Relaxed structures: P63/mmc Zr(0001) on I4/mcm SrS2(112)

11 cells of Zr(0001) on 2 of SrS2(112), with [5-4-10] along [1-10]; the film is strained by +2.7% and −2.9% in the plane and −0.1% along its normal. The learned potential PET-MAD placed the film on the substrate, for up to three pairs of terminations. DFT then relaxed up to 6 Å on each side of the interface, with the rest of the substrate held and the rest of the film rigid, and the same atoms of each slab alone.

The interface (S56Sr28Zr55), relaxed in r2SCAN+rVV10:
139
Lattice="0 8.6307 0 -11.5234 0 0 0 0 44.8" pbc="T T F"
S -6.879 6.473 6.621
S -1.118 6.473 6.621
S -7.822 1.102 7.344
S -2.06 1.102 7.344
S -7.817 3.219 7.344
S -2.055 3.219 7.344
Sr -10.738 4.351 7.438
Sr -4.976 4.351 7.438
Sr -10.742 8.599 7.439
Sr -4.98 8.599 7.439
S -8.483 6.478 7.985
S -2.721 6.478 7.985
S -10.265 2.158 9.517
S -4.503 2.158 9.517
Sr -8.138 0.006 10.201
Sr -2.377 0.006 10.201
Sr -8.141 4.313 10.2
Sr -2.379 4.313 10.2
S -11.011 5.419 10.224
S -5.25 5.419 10.224
S -11.007 7.526 10.223
S -5.245 7.526 10.223
S -6.073 2.159 10.93
S -0.312 2.159 10.93
S -7.715 6.473 12.378
S -1.953 6.473 12.378
Sr -11.383 0 13.074
Sr -5.621 0 13.074
S -8.502 1.106 13.074
S -2.74 1.106 13.074
S -8.502 3.209 13.074
S -2.74 3.209 13.074
Sr -11.383 4.315 13.074
Sr -5.621 4.315 13.074
S -9.29 6.473 13.771
S -3.528 6.473 13.771
S -10.947 2.158 15.237
S -5.185 2.158 15.237
Sr -8.854 0 15.934
Sr -3.092 0 15.934
Sr -8.854 4.315 15.934
Sr -3.092 4.315 15.934
S -5.973 5.422 15.934
S -0.211 5.422 15.934
S -5.973 7.524 15.934
S -0.211 7.524 15.934
S -6.76 2.158 16.63
S -0.998 2.158 16.63
S -8.417 6.473 18.096
S -2.656 6.473 18.096
Sr -6.324 0 18.793
Sr -0.562 0 18.793
S -9.205 1.106 18.793
S -3.443 1.106 18.793
S -9.205 3.209 18.793
S -3.443 3.209 18.793
Sr -6.324 4.315 18.793
Sr -0.562 4.315 18.793
S -9.992 6.473 19.49
S -4.231 6.473 19.49
S -5.954 2.201 21.149
S -0.218 2.123 21.189
S -6.608 5.514 21.495
S -0.937 7.455 21.535
Sr -9.503 8.591 21.54
Sr -3.729 4.362 21.619
S -6.601 7.619 21.64
Sr -9.547 4.475 21.669
S -0.905 5.346 21.659
Sr -3.773 8.489 21.789
S -7.598 2.262 22.547
S -1.821 2.016 22.621
S -9.381 6.628 23.593
S -3.497 6.351 24.022
Sr -6.77 4.668 24.289
Sr -0.672 7.773 24.492
Sr -7.631 0.141 24.775
Sr -1.592 4.06 24.785
S -4.315 3.664 25.91
S -5.06 0.174 26.235
S -10.254 0.508 26.207
S -7.9 2.943 26.224
S -11.268 5.698 26.305
Zr -4.312 6.22 26.517
S -7.18 6.407 26.485
Zr -5.694 2.354 27.747
Zr -9.73 7.096 27.874
Zr -0.466 1.056 28.025
Zr -2.681 3.469 28.048
Zr -3.426 0.28 28.136
Zr -8.776 1.505 28.114
Zr -10.991 3.945 28.099
Zr -1.577 6.364 28.074
Zr -7.646 4.636 28.189
Zr -6.553 8.023 28.337
Zr -3.577 6.797 30.325
Zr -4.526 3.787 30.402
Zr -0.239 7.689 30.383
Zr -9.71 5.295 30.478
Zr -5.345 0.726 30.613
Zr -2.255 1.481 30.568
Zr -10.672 2.182 30.585
Zr -7.526 2.821 30.569
Zr -1.294 4.539 30.592
Zr -8.679 8.351 30.611
Zr -6.577 6.034 30.736
Zr -3.585 0.139 33.136
Zr -0.442 0.924 33.136
Zr -8.822 1.709 33.136
Zr -5.68 2.493 33.136
Zr -2.537 3.278 33.136
Zr -10.918 4.062 33.136
Zr -7.775 4.847 33.136
Zr -4.632 5.632 33.136
Zr -1.49 6.416 33.136
Zr -9.87 7.201 33.136
Zr -6.727 7.986 33.136
Zr -5.42 0.622 35.742
Zr -2.277 1.406 35.742
Zr -10.658 2.191 35.742
Zr -7.515 2.975 35.742
Zr -4.372 3.76 35.742
Zr -1.23 4.545 35.742
Zr -9.61 5.329 35.742
Zr -6.468 6.114 35.742
Zr -3.325 6.899 35.742
Zr -0.182 7.683 35.742
Zr -8.563 8.468 35.742
Zr -3.587 0.116 38.167
Zr -0.445 0.9 38.167
Zr -8.825 1.685 38.167
Zr -5.682 2.47 38.167
Zr -2.54 3.254 38.167
Zr -10.92 4.039 38.167
Zr -7.778 4.823 38.167
Zr -4.635 5.608 38.167
Zr -1.492 6.393 38.167
Zr -9.873 7.177 38.167
Zr -6.73 7.962 38.167

The strained slab of P63/mmc Zr(0001) alone (Zr55), relaxed in r2SCAN+rVV10:
55
Lattice="0 8.6307 0 -11.5234 0 0 0 0 24" pbc="T T F"
Zr -3.65 0.083 6.964
Zr -0.507 0.868 6.964
Zr -8.888 1.653 6.964
Zr -5.747 2.436 6.964
Zr -2.601 3.221 6.964
Zr -10.985 4.007 6.963
Zr -7.84 4.79 6.964
Zr -4.697 5.577 6.964
Zr -1.556 6.359 6.964
Zr -9.934 7.144 6.964
Zr -6.793 7.929 6.963
Zr -5.498 0.58 9.374
Zr -2.354 1.366 9.374
Zr -10.735 2.15 9.374
Zr -7.592 2.935 9.374
Zr -4.449 3.72 9.374
Zr -1.307 4.504 9.374
Zr -9.687 5.288 9.374
Zr -6.545 6.074 9.374
Zr -3.402 6.857 9.374
Zr -0.259 7.642 9.374
Zr -8.639 8.427 9.374
Zr -3.598 0.137 12.002
Zr -0.455 0.922 12.002
Zr -8.836 1.706 12.002
Zr -5.693 2.491 12.002
Zr -2.55 3.276 12.002
Zr -10.931 4.06 12.002
Zr -7.788 4.845 12.002
Zr -4.645 5.63 12.002
Zr -1.503 6.414 12.002
Zr -9.883 7.199 12.002
Zr -6.74 7.983 12.002
Zr -5.433 0.62 14.608
Zr -2.291 1.404 14.608
Zr -10.671 2.189 14.608
Zr -7.528 2.973 14.608
Zr -4.386 3.758 14.608
Zr -1.243 4.543 14.608
Zr -9.624 5.327 14.608
Zr -6.481 6.112 14.608
Zr -3.338 6.896 14.608
Zr -0.195 7.681 14.608
Zr -8.576 8.466 14.608
Zr -3.6 0.114 17.033
Zr -0.458 0.898 17.033
Zr -8.838 1.683 17.033
Zr -5.696 2.467 17.033
Zr -2.553 3.252 17.033
Zr -10.934 4.037 17.033
Zr -7.791 4.821 17.033
Zr -4.648 5.606 17.033
Zr -1.505 6.391 17.033
Zr -9.886 7.175 17.033
Zr -6.743 7.96 17.033
